Relaxed structures from a DFT study of a neutral As atom on Si's site in H-covered Si(110)

They can include metastable forms and reference structures, such as a clean host or a free molecule. Learned potentials proposed many of the starting structures, and made any amorphous part.

A slab (AsH24Si107, net moment 1 μB), relaxed in r2SCAN+rVV10 with the first 24 atoms held:
132
Lattice="11.5311 0 0 0 10.8716 0 0 0 30" pbc="T T F"
H 0 0.499 6
H 3.844 0.499 6
H 7.687 0.499 6
H 1.922 3.578 6
H 5.766 3.578 6
H 9.609 3.578 6
H 0 5.934 6
H 3.844 5.934 6
H 7.687 5.934 6
H 1.922 9.014 6
H 5.766 9.014 6
H 9.609 9.014 6
Si 0 1.359 7.217
Si 3.844 1.359 7.217
Si 7.687 1.359 7.217
Si 1.922 2.718 7.217
Si 5.766 2.718 7.217
Si 9.609 2.718 7.217
Si 0 6.795 7.217
Si 3.844 6.795 7.217
Si 7.687 6.795 7.217
Si 1.922 8.154 7.217
Si 5.766 8.154 7.217
Si 9.609 8.154 7.217
Si 0 -0.001 9.13
Si 1.922 4.078 9.13
Si 5.765 4.078 9.129
Si 9.609 4.078 9.13
Si 0 5.434 9.13
Si 3.843 5.435 9.13
Si 7.687 5.435 9.13
Si 1.922 9.514 9.13
Si 5.765 9.514 9.13
Si 9.609 9.514 9.13
Si 3.843 10.871 9.13
Si 7.688 10.871 9.13
Si 0 1.36 11.048
Si 3.844 1.36 11.048
Si 7.687 1.36 11.048
Si 1.922 2.718 11.048
Si 5.765 2.718 11.047
Si 9.609 2.718 11.048
Si 0 6.795 11.048
Si 3.843 6.796 11.048
Si 7.687 6.796 11.048
Si 1.921 8.154 11.048
Si 5.765 8.154 11.048
Si 9.61 8.154 11.048
Si -0.001 0.001 12.968
Si 7.687 -0.001 12.967
Si 1.922 4.081 12.967
Si 5.765 4.081 12.963
Si 9.608 4.081 12.967
Si 0 5.436 12.968
Si 3.843 5.437 12.968
Si 7.687 5.437 12.968
Si 1.921 9.515 12.968
Si 5.765 9.514 12.967
Si 9.609 9.515 12.968
Si 3.843 10.871 12.967
Si -0.001 1.365 14.885
Si 3.842 1.362 14.884
Si 7.688 1.362 14.884
Si 1.922 2.722 14.887
Si 5.765 2.72 14.88
Si 9.608 2.722 14.887
Si -0.001 6.797 14.887
Si 3.842 6.799 14.887
Si 7.688 6.799 14.887
Si 1.92 8.158 14.889
Si 5.765 8.157 14.889
Si 9.609 8.158 14.889
Si 3.841 0.002 16.802
Si 7.688 0.002 16.802
Si 11.53 0.009 16.804
Si 1.92 4.086 16.804
Si 5.764 4.092 16.794
Si 9.608 4.085 16.804
Si 3.84 5.44 16.807
Si 7.689 5.44 16.807
Si 11.53 5.438 16.808
Si 1.917 9.525 16.803
Si 5.764 9.523 16.807
Si 9.611 9.525 16.803
Si 3.837 1.365 18.719
Si 7.69 1.365 18.719
Si 11.529 1.367 18.726
Si 1.917 2.731 18.727
Si 5.764 2.715 18.696
Si 9.611 2.731 18.727
Si 3.838 6.808 18.72
Si 7.69 6.808 18.72
Si 11.53 6.802 18.722
Si 1.913 8.17 18.724
Si 5.764 8.161 18.725
Si 9.615 8.17 18.724
Si 5.764 4.184 20.521
Si 11.529 0.018 20.65
Si 1.913 4.098 20.642
Si 9.614 4.098 20.642
Si 11.529 5.46 20.65
Si 5.763 9.51 20.649
Si 3.841 10.857 20.622
Si 7.686 10.858 20.621
Si 3.816 5.472 20.653
Si 7.711 5.473 20.652
Si 1.909 9.52 20.653
Si 9.618 9.52 20.653
As 5.763 2.688 22.417
Si 3.77 1.335 22.528
Si 7.756 1.336 22.528
Si 11.529 1.379 22.566
Si 1.907 2.751 22.565
Si 9.62 2.752 22.565
Si 3.839 6.82 22.573
Si 7.687 6.82 22.573
Si 11.529 6.816 22.569
Si 1.917 8.164 22.571
Si 5.763 8.159 22.57
Si 9.609 8.164 22.571
H 5.763 3.554 23.658
H 11.528 0.526 23.794
H 3.965 0.576 23.797
H 7.561 0.577 23.797
H 1.953 3.593 23.8
H 9.574 3.593 23.8
H 3.844 5.937 23.782
H 7.682 5.937 23.782
H 11.529 5.941 23.782
H 1.921 9.039 23.785
H 5.763 9.035 23.783
H 9.605 9.039 23.785

A slab (AsH24Si107, net moment 1 μB), relaxed in r2SCAN+rVV10 with the first 24 atoms held:
132
Lattice="11.5311 0 0 0 10.8716 0 0 0 30" pbc="T T F"
H 0 0.499 6
H 3.844 0.499 6
H 7.687 0.499 6
H 1.922 3.578 6
H 5.766 3.578 6
H 9.609 3.578 6
H 0 5.934 6
H 3.844 5.934 6
H 7.687 5.934 6
H 1.922 9.014 6
H 5.766 9.014 6
H 9.609 9.014 6
Si 0 1.359 7.217
Si 3.844 1.359 7.217
Si 7.687 1.359 7.217
Si 1.922 2.718 7.217
Si 5.766 2.718 7.217
Si 9.609 2.718 7.217
Si 0 6.795 7.217
Si 3.844 6.795 7.217
Si 7.687 6.795 7.217
Si 1.922 8.154 7.217
Si 5.766 8.154 7.217
Si 9.609 8.154 7.217
Si 0 -0.001 9.13
Si 1.922 4.078 9.13
Si 5.766 4.077 9.13
Si 9.609 4.077 9.13
Si 0 5.435 9.13
Si 3.844 5.435 9.13
Si 7.687 5.434 9.13
Si 1.922 9.513 9.13
Si 5.766 9.513 9.13
Si 9.61 9.513 9.13
Si 3.844 10.87 9.13
Si 7.688 10.87 9.13
Si 0 1.359 11.048
Si 3.844 1.358 11.049
Si 7.688 1.358 11.049
Si 1.923 2.715 11.047
Si 5.766 2.715 11.047
Si 9.609 2.715 11.047
Si 0 6.795 11.048
Si 3.844 6.795 11.048
Si 7.688 6.795 11.048
Si 1.922 8.152 11.048
Si 5.766 8.152 11.048
Si 9.61 8.152 11.048
Si 1.923 4.074 12.968
Si 5.766 4.076 12.966
Si 9.61 4.073 12.968
Si 0.001 5.431 12.966
Si 3.843 5.433 12.965
Si 7.689 5.433 12.965
Si 1.922 9.51 12.97
Si 5.766 9.51 12.97
Si 9.61 9.51 12.97
Si 0.001 10.869 12.968
Si 3.844 10.868 12.968
Si 7.688 10.868 12.968
Si 0.001 1.354 14.89
Si 3.843 1.355 14.889
Si 7.69 1.355 14.889
Si 1.922 2.71 14.885
Si 5.767 2.706 14.885
Si 9.611 2.709 14.885
Si 0.001 6.787 14.886
Si 3.843 6.791 14.885
Si 7.69 6.791 14.885
Si 1.921 8.144 14.886
Si 5.767 8.145 14.89
Si 9.612 8.144 14.886
Si 1.922 4.064 16.807
Si 5.767 4.079 16.794
Si 9.613 4.064 16.807
Si 0.002 5.425 16.805
Si 3.842 5.429 16.801
Si 7.692 5.429 16.801
Si 1.921 9.498 16.808
Si 5.767 9.506 16.809
Si 9.613 9.499 16.808
Si 0.002 10.86 16.804
Si 3.844 10.861 16.803
Si 7.69 10.862 16.804
Si 5.767 2.64 18.643
Si 0.002 1.337 18.729
Si 3.828 1.333 18.734
Si 7.707 1.333 18.734
Si 1.918 2.697 18.724
Si 9.618 2.698 18.725
Si 0.002 6.778 18.728
Si 3.848 6.791 18.713
Si 7.689 6.791 18.714
Si 1.92 8.137 18.731
Si 5.768 8.143 18.726
Si 9.617 8.137 18.732
Si 1.915 4.043 20.649
Si 9.622 4.044 20.649
As 5.769 4.069 20.608
Si 3.781 5.469 20.644
Si 7.758 5.471 20.645
Si 0.003 5.426 20.65
Si 1.923 9.487 20.657
Si 5.769 9.495 20.654
Si 9.614 9.487 20.657
Si 0.003 10.852 20.653
Si 3.843 10.85 20.652
Si 7.694 10.85 20.652
Si 0.004 1.34 22.569
Si 3.835 1.358 22.551
Si 7.703 1.358 22.551
Si 1.916 2.696 22.569
Si 5.769 2.675 22.56
Si 9.622 2.696 22.569
Si 0.003 6.773 22.574
Si 3.852 6.788 22.58
Si 7.687 6.789 22.581
Si 1.921 8.123 22.57
Si 5.769 8.134 22.569
Si 9.617 8.123 22.57
H 5.769 3.672 23.671
H 0.004 0.473 23.787
H 3.891 0.513 23.783
H 7.647 0.513 23.784
H 1.928 3.572 23.781
H 9.611 3.572 23.781
H 0.004 5.895 23.784
H 3.854 5.891 23.776
H 7.684 5.892 23.777
H 1.93 8.995 23.785
H 5.768 9.006 23.784
H 9.61 8.997 23.785

A slab (AsH24Si107, net moment 1 μB), relaxed in r2SCAN+rVV10 with the first 24 atoms held:
132
Lattice="11.5311 0 0 0 10.8716 0 0 0 30" pbc="T T F"
H 0 0.499 6
H 3.844 0.499 6
H 7.687 0.499 6
H 1.922 3.578 6
H 5.766 3.578 6
H 9.609 3.578 6
H 0 5.934 6
H 3.844 5.934 6
H 7.687 5.934 6
H 1.922 9.014 6
H 5.766 9.014 6
H 9.609 9.014 6
Si 0 1.359 7.217
Si 3.844 1.359 7.217
Si 7.687 1.359 7.217
Si 1.922 2.718 7.217
Si 5.766 2.718 7.217
Si 9.609 2.718 7.217
Si 0 6.795 7.217
Si 3.844 6.795 7.217
Si 7.687 6.795 7.217
Si 1.922 8.154 7.217
Si 5.766 8.154 7.217
Si 9.609 8.154 7.217
Si 1.922 4.078 9.129
Si 5.766 4.078 9.13
Si 9.609 4.078 9.129
Si 0 5.435 9.13
Si 3.844 5.435 9.13
Si 7.687 5.435 9.13
Si 1.922 9.514 9.13
Si 5.766 9.514 9.129
Si 9.609 9.514 9.13
Si 0 10.87 9.129
Si 3.844 10.87 9.129
Si 7.687 10.87 9.129
Si 0 1.361 11.046
Si 3.843 1.36 11.047
Si 7.688 1.36 11.047
Si 1.922 2.718 11.047
Si 5.765 2.717 11.048
Si 9.609 2.718 11.047
Si 0 6.795 11.048
Si 3.844 6.796 11.048
Si 7.687 6.796 11.048
Si 1.922 8.154 11.049
Si 5.765 8.154 11.048
Si 9.609 8.154 11.049
Si 0 0.003 12.966
Si 3.843 -0.001 12.966
Si 7.688 -0.001 12.966
Si 1.921 4.081 12.965
Si 5.765 4.082 12.97
Si 9.61 4.081 12.965
Si 0 5.437 12.969
Si 3.842 5.436 12.968
Si 7.688 5.436 12.968
Si 1.92 9.517 12.966
Si 5.765 9.516 12.969
Si 9.611 9.517 12.967
Si 0 1.364 14.885
Si 3.84 1.36 14.884
Si 7.69 1.36 14.884
Si 1.92 2.724 14.887
Si 5.765 2.71 14.881
Si 9.61 2.724 14.887
Si 0 6.799 14.886
Si 3.843 6.797 14.884
Si 7.688 6.797 14.885
Si 1.92 8.161 14.888
Si 5.765 8.154 14.888
Si 9.611 8.161 14.888
Si 5.765 4.139 16.741
Si 0 0.009 16.806
Si 1.916 4.087 16.806
Si 9.614 4.087 16.806
Si 0 5.446 16.808
Si 3.828 5.45 16.812
Si 7.703 5.45 16.812
Si 1.917 9.523 16.81
Si 5.765 9.515 16.806
Si 9.613 9.523 16.81
Si 3.846 10.868 16.796
Si 7.684 10.868 16.796
Si 3.779 1.312 18.733
Si 7.75 1.313 18.733
Si -0.001 1.359 18.731
Si 1.913 2.74 18.731
As 5.765 2.72 18.722
Si 9.617 2.74 18.731
Si 0 6.803 18.73
Si 3.838 6.807 18.729
Si 7.692 6.807 18.729
Si 1.919 8.168 18.731
Si 5.765 8.161 18.731
Si 9.611 8.168 18.731
Si 3.829 5.448 20.642
Si 7.701 5.448 20.642
Si -0.001 0.011 20.659
Si 1.916 4.085 20.655
Si 5.765 4.125 20.694
Si 9.614 4.086 20.655
Si 0 5.449 20.654
Si 1.916 9.519 20.655
Si 5.765 9.51 20.659
Si 9.614 9.519 20.655
Si 3.846 10.866 20.67
Si 7.684 10.866 20.669
Si -0.001 1.377 22.57
Si 3.837 1.373 22.568
Si 7.693 1.373 22.568
Si 1.919 2.721 22.567
Si 5.765 2.701 22.559
Si 9.611 2.721 22.567
Si -0.001 6.807 22.569
Si 3.843 6.8 22.563
Si 7.687 6.801 22.563
Si 1.922 8.148 22.565
Si 5.765 8.14 22.567
Si 9.608 8.149 22.565
H -0.001 0.506 23.785
H 3.843 0.504 23.784
H 7.687 0.504 23.784
H 1.929 3.594 23.781
H 5.764 3.599 23.756
H 9.602 3.594 23.781
H 3.837 5.92 23.771
H 7.693 5.921 23.772
H 11.53 5.932 23.782
H 1.933 9.017 23.783
H 5.765 9.009 23.784
H 9.598 9.017 23.782

A slab (AsH24Si107, net moment 1 μB), relaxed in r2SCAN+rVV10 with the first 24 atoms held:
132
Lattice="11.5311 0 0 0 10.8716 0 0 0 30" pbc="T T F"
H 0 0.499 6
H 3.844 0.499 6
H 7.687 0.499 6
H 1.922 3.578 6
H 5.766 3.578 6
H 9.609 3.578 6
H 0 5.934 6
H 3.844 5.934 6
H 7.687 5.934 6
H 1.922 9.014 6
H 5.766 9.014 6
H 9.609 9.014 6
Si 0 1.359 7.217
Si 3.844 1.359 7.217
Si 7.687 1.359 7.217
Si 1.922 2.718 7.217
Si 5.766 2.718 7.217
Si 9.609 2.718 7.217
Si 0 6.795 7.217
Si 3.844 6.795 7.217
Si 7.687 6.795 7.217
Si 1.922 8.154 7.217
Si 5.766 8.154 7.217
Si 9.609 8.154 7.217
Si 1.921 4.077 9.13
Si 5.765 4.078 9.13
Si 9.609 4.077 9.13
Si 0 5.434 9.129
Si 3.843 5.434 9.129
Si 7.688 5.434 9.129
Si 1.922 9.513 9.13
Si 5.765 9.513 9.13
Si 9.609 9.513 9.13
Si 0 10.87 9.129
Si 3.844 10.87 9.13
Si 7.687 10.87 9.13
Si 0 1.357 11.048
Si 3.842 1.359 11.049
Si 7.688 1.359 11.049
Si 1.921 2.714 11.045
Si 5.765 2.712 11.05
Si 9.61 2.714 11.046
Si 0 6.793 11.047
Si 3.842 6.796 11.045
Si 7.688 6.796 11.045
Si 1.92 8.151 11.047
Si 5.765 8.151 11.049
Si 9.61 8.151 11.047
Si 1.92 4.07 12.967
Si 5.765 4.084 12.962
Si 9.61 4.07 12.967
Si -0.001 5.431 12.966
Si 3.84 5.434 12.963
Si 7.69 5.434 12.963
Si 1.92 9.506 12.969
Si 5.765 9.512 12.968
Si 9.61 9.507 12.969
Si -0.001 10.867 12.966
Si 3.843 10.869 12.966
Si 7.687 10.869 12.966
Si 5.764 2.66 14.826
Si -0.001 1.348 14.889
Si 3.828 1.345 14.895
Si 7.701 1.345 14.895
Si 1.916 2.708 14.886
Si 9.613 2.707 14.886
Si -0.001 6.784 14.888
Si 3.846 6.797 14.875
Si 7.683 6.798 14.875
Si 1.917 8.143 14.89
Si 9.612 8.143 14.89
Si 5.764 8.151 14.886
Si 1.913 4.053 16.812
As 5.764 4.07 16.81
Si 9.615 4.052 16.812
Si 11.53 5.433 16.812
Si 3.78 5.48 16.811
Si 7.749 5.481 16.811
Si 1.918 9.498 16.812
Si 5.764 9.505 16.812
Si 9.61 9.498 16.812
Si 3.838 10.86 16.811
Si 7.69 10.86 16.811
Si 11.529 10.863 16.811
Si 3.827 1.343 18.729
Si 7.699 1.343 18.729
Si 11.529 1.345 18.735
Si 1.915 2.706 18.738
Si 9.612 2.707 18.738
Si 3.845 6.796 18.749
Si 7.682 6.796 18.749
Si 11.529 6.782 18.737
Si 1.916 8.143 18.733
Si 9.611 8.143 18.733
Si 5.764 8.151 18.737
Si 5.763 2.662 18.79
Si 1.918 4.067 20.657
Si 5.763 4.082 20.657
Si 9.609 4.067 20.657
Si 3.837 5.431 20.66
Si 7.689 5.431 20.659
Si 11.529 5.428 20.658
Si 1.918 9.503 20.655
Si 5.763 9.509 20.656
Si 9.608 9.504 20.655
Si 3.842 10.866 20.657
Si 7.685 10.867 20.657
Si 11.529 10.864 20.657
Si 3.841 1.364 22.565
Si 7.686 1.364 22.565
Si 11.529 1.359 22.567
Si 1.918 2.703 22.57
Si 5.763 2.704 22.562
Si 9.609 2.703 22.57
Si 3.841 6.799 22.57
Si 7.685 6.799 22.569
Si 11.529 6.795 22.569
Si 1.918 8.139 22.568
Si 5.763 8.141 22.567
Si 9.608 8.139 22.568
H 3.849 0.488 23.777
H 7.677 0.488 23.777
H 11.529 0.485 23.78
H 1.918 3.581 23.78
H 5.763 3.588 23.768
H 9.609 3.58 23.78
H 3.844 5.922 23.78
H 7.683 5.922 23.78
H 11.528 5.92 23.782
H 1.919 9.016 23.779
H 5.763 9.015 23.78
H 9.607 9.015 23.779

A slab (AsH24Si107, net moment 1 μB), relaxed in r2SCAN+rVV10 with the first 24 atoms held:
132
Lattice="11.5311 0 0 0 10.8716 0 0 0 30" pbc="T T F"
H 0 0.499 6
H 3.844 0.499 6
H 7.687 0.499 6
H 1.922 3.578 6
H 5.766 3.578 6
H 9.609 3.578 6
H 0 5.934 6
H 3.844 5.934 6
H 7.687 5.934 6
H 1.922 9.014 6
H 5.766 9.014 6
H 9.609 9.014 6
Si 0 1.359 7.217
Si 3.844 1.359 7.217
Si 7.687 1.359 7.217
Si 1.922 2.718 7.217
Si 5.766 2.718 7.217
Si 9.609 2.718 7.217
Si 0 6.795 7.217
Si 3.844 6.795 7.217
Si 7.687 6.795 7.217
Si 1.922 8.154 7.217
Si 5.766 8.154 7.217
Si 9.609 8.154 7.217
Si 3.844 0 9.128
Si 7.687 0 9.128
Si 1.919 4.075 9.13
Si 5.765 4.088 9.126
Si 9.611 4.075 9.13
Si 0 5.434 9.129
Si 3.84 5.435 9.128
Si 7.691 5.435 9.128
Si 1.921 9.512 9.131
Si 5.765 9.515 9.13
Si 9.61 9.512 9.131
Si 0 10.87 9.129
Si 0 1.352 11.049
Si 1.917 2.713 11.048
Si 5.765 2.667 10.991
Si 9.614 2.713 11.048
Si 0 6.79 11.048
Si 3.847 6.803 11.037
Si 7.684 6.803 11.036
Si 5.765 8.158 11.048
Si 3.829 1.35 11.054
Si 7.701 1.35 11.054
Si 1.918 8.15 11.051
Si 9.613 8.15 11.051
Si -0.001 -0.001 12.973
Si 1.914 4.061 12.972
As 5.765 4.079 12.972
Si 9.616 4.061 12.972
Si 0 5.441 12.972
Si 3.781 5.488 12.975
Si 7.75 5.488 12.975
Si 1.919 9.506 12.972
Si 5.765 9.513 12.972
Si 9.611 9.506 12.972
Si 3.839 10.868 12.973
Si 7.691 10.868 12.973
Si -0.001 1.357 14.896
Si 3.828 1.355 14.888
Si 7.701 1.355 14.888
Si 1.916 2.717 14.898
Si 9.613 2.717 14.899
Si -0.001 6.793 14.896
Si 3.846 6.807 14.909
Si 7.683 6.807 14.909
Si 1.917 8.152 14.894
Si 5.765 8.16 14.898
Si 9.613 8.153 14.894
Si 5.764 2.671 14.956
Si -0.001 0.006 16.819
Si 3.843 0.008 16.818
Si 7.686 0.008 16.818
Si 1.919 4.081 16.817
Si 5.764 4.095 16.82
Si 9.61 4.081 16.817
Si -0.001 5.441 16.819
Si 3.839 5.445 16.822
Si 7.69 5.444 16.822
Si 1.919 9.517 16.815
Si 5.765 9.522 16.816
Si 9.61 9.517 16.815
Si -0.001 1.368 18.736
Si 3.841 1.369 18.735
Si 7.688 1.369 18.735
Si 1.92 2.726 18.74
Si 5.765 2.724 18.734
Si 9.609 2.726 18.74
Si -0.001 6.803 18.738
Si 3.841 6.806 18.739
Si 7.687 6.806 18.739
Si 1.919 8.162 18.737
Si 5.764 8.162 18.736
Si 9.609 8.162 18.737
Si -0.001 0.011 20.657
Si 3.843 0.01 20.655
Si 7.686 0.01 20.655
Si 1.921 4.087 20.657
Si 5.764 4.089 20.654
Si 9.608 4.088 20.657
Si -0.001 5.446 20.658
Si 3.842 5.446 20.658
Si 7.687 5.447 20.658
Si 1.921 9.523 20.655
Si 5.764 9.523 20.655
Si 9.608 9.524 20.655
Si -0.001 1.378 22.568
Si 3.843 1.378 22.565
Si 7.686 1.378 22.565
Si 1.921 2.72 22.568
Si 5.764 2.721 22.564
Si 9.608 2.72 22.568
Si -0.001 6.815 22.568
Si 3.843 6.815 22.568
Si 7.686 6.815 22.568
Si 1.921 8.157 22.567
Si 5.765 8.158 22.567
Si 9.608 8.158 22.567
H -0.001 0.504 23.781
H 3.845 0.503 23.778
H 7.684 0.503 23.778
H 1.922 3.594 23.781
H 5.764 3.596 23.776
H 9.607 3.594 23.781
H -0.001 5.942 23.781
H 3.843 5.942 23.781
H 7.686 5.942 23.781
H 1.921 9.032 23.78
H 5.764 9.033 23.78
H 9.609 9.032 23.78

A slab (AsH23Si107), relaxed in r2SCAN+rVV10 with the first 24 atoms held:
131
Lattice="11.5311 0 0 0 10.8716 0 0 0 30" pbc="T T F"
H 0 0.499 6
H 3.844 0.499 6
H 7.687 0.499 6
H 1.922 3.578 6
H 5.766 3.578 6
H 9.609 3.578 6
H 0 5.934 6
H 3.844 5.934 6
H 7.687 5.934 6
H 1.922 9.014 6
H 5.766 9.014 6
H 9.609 9.014 6
Si 0 1.359 7.217
Si 3.844 1.359 7.217
Si 7.687 1.359 7.217
Si 1.922 2.718 7.217
Si 5.766 2.718 7.217
Si 9.609 2.718 7.217
Si 0 6.795 7.217
Si 3.844 6.795 7.217
Si 7.687 6.795 7.217
Si 1.922 8.154 7.217
Si 5.766 8.154 7.217
Si 9.609 8.154 7.217
Si 0 -0.001 9.13
Si 3.844 -0.001 9.13
Si 7.688 -0.001 9.13
Si 1.922 4.078 9.13
Si 5.766 4.078 9.13
Si 9.61 4.078 9.13
Si 0 5.435 9.13
Si 3.844 5.435 9.13
Si 7.688 5.435 9.13
Si 1.922 9.513 9.13
Si 5.766 9.513 9.13
Si 9.609 9.513 9.13
Si 0 1.359 11.05
Si 3.844 1.359 11.048
Si 7.688 1.359 11.048
Si 1.922 2.718 11.049
Si 5.766 2.718 11.049
Si 9.61 2.718 11.049
Si 0 6.795 11.05
Si 3.844 6.795 11.05
Si 7.688 6.795 11.05
Si 1.922 8.154 11.05
Si 5.766 8.153 11.049
Si 9.609 8.154 11.05
Si 0 0 12.971
Si 3.844 0.001 12.969
Si 7.688 0.001 12.969
Si 1.921 4.076 12.971
Si 5.766 4.077 12.971
Si 9.61 4.076 12.971
Si 0 5.436 12.971
Si 3.843 5.435 12.971
Si 7.688 5.436 12.971
Si 1.922 9.512 12.971
Si 5.766 9.513 12.97
Si 9.609 9.513 12.972
Si 0 1.357 14.895
Si 3.843 1.36 14.89
Si 7.688 1.36 14.89
Si 1.921 2.718 14.894
Si 5.765 2.719 14.894
Si 9.611 2.718 14.894
Si 0 6.795 14.893
Si 3.843 6.795 14.893
Si 7.688 6.794 14.893
Si 1.922 8.154 14.894
Si 5.766 8.153 14.891
Si 9.61 8.154 14.894
Si 1.92 4.078 16.816
Si 5.766 4.079 16.816
Si 9.611 4.078 16.815
Si 0 5.441 16.819
Si 3.843 5.436 16.815
Si 7.688 5.436 16.815
Si 1.923 9.51 16.817
Si 5.766 9.511 16.812
Si 9.608 9.51 16.817
Si 0 10.869 16.818
Si 3.843 10.87 16.808
Si 7.688 10.87 16.808
Si 0 1.36 18.737
Si 3.843 1.357 18.726
Si 7.688 1.358 18.726
Si 1.922 2.719 18.737
Si 5.765 2.713 18.733
Si 9.609 2.719 18.737
Si 0 6.802 18.742
Si 3.846 6.789 18.74
Si 7.685 6.789 18.74
Si 5.766 8.15 18.732
Si 1.927 8.158 18.745
Si 9.604 8.157 18.745
Si 3.857 0.008 20.65
Si 7.674 0.008 20.65
Si 0 0.004 20.66
Si 1.921 4.08 20.657
Si 5.765 4.051 20.664
Si 9.61 4.08 20.657
Si 0 5.44 20.659
Si 3.851 5.427 20.662
Si 7.68 5.427 20.662
Si 1.928 9.524 20.666
Si 5.766 9.507 20.651
Si 9.603 9.524 20.666
Si 3.908 1.418 22.526
Si 7.623 1.418 22.526
Si 0 1.371 22.57
Si 1.939 2.711 22.566
Si 9.592 2.711 22.566
Si 0 6.809 22.569
Si 3.846 6.8 22.571
Si 7.685 6.8 22.571
Si 1.926 8.147 22.57
Si 5.766 8.145 22.567
Si 9.605 8.147 22.57
As 5.765 2.904 22.758
H -0.001 0.496 23.782
H 3.967 0.573 23.757
H 7.564 0.574 23.757
H 1.944 3.585 23.779
H 9.587 3.585 23.779
H 0 5.936 23.783
H 3.843 5.935 23.79
H 7.688 5.934 23.789
H 1.931 9.016 23.787
H 5.766 9.022 23.777
H 9.6 9.016 23.787
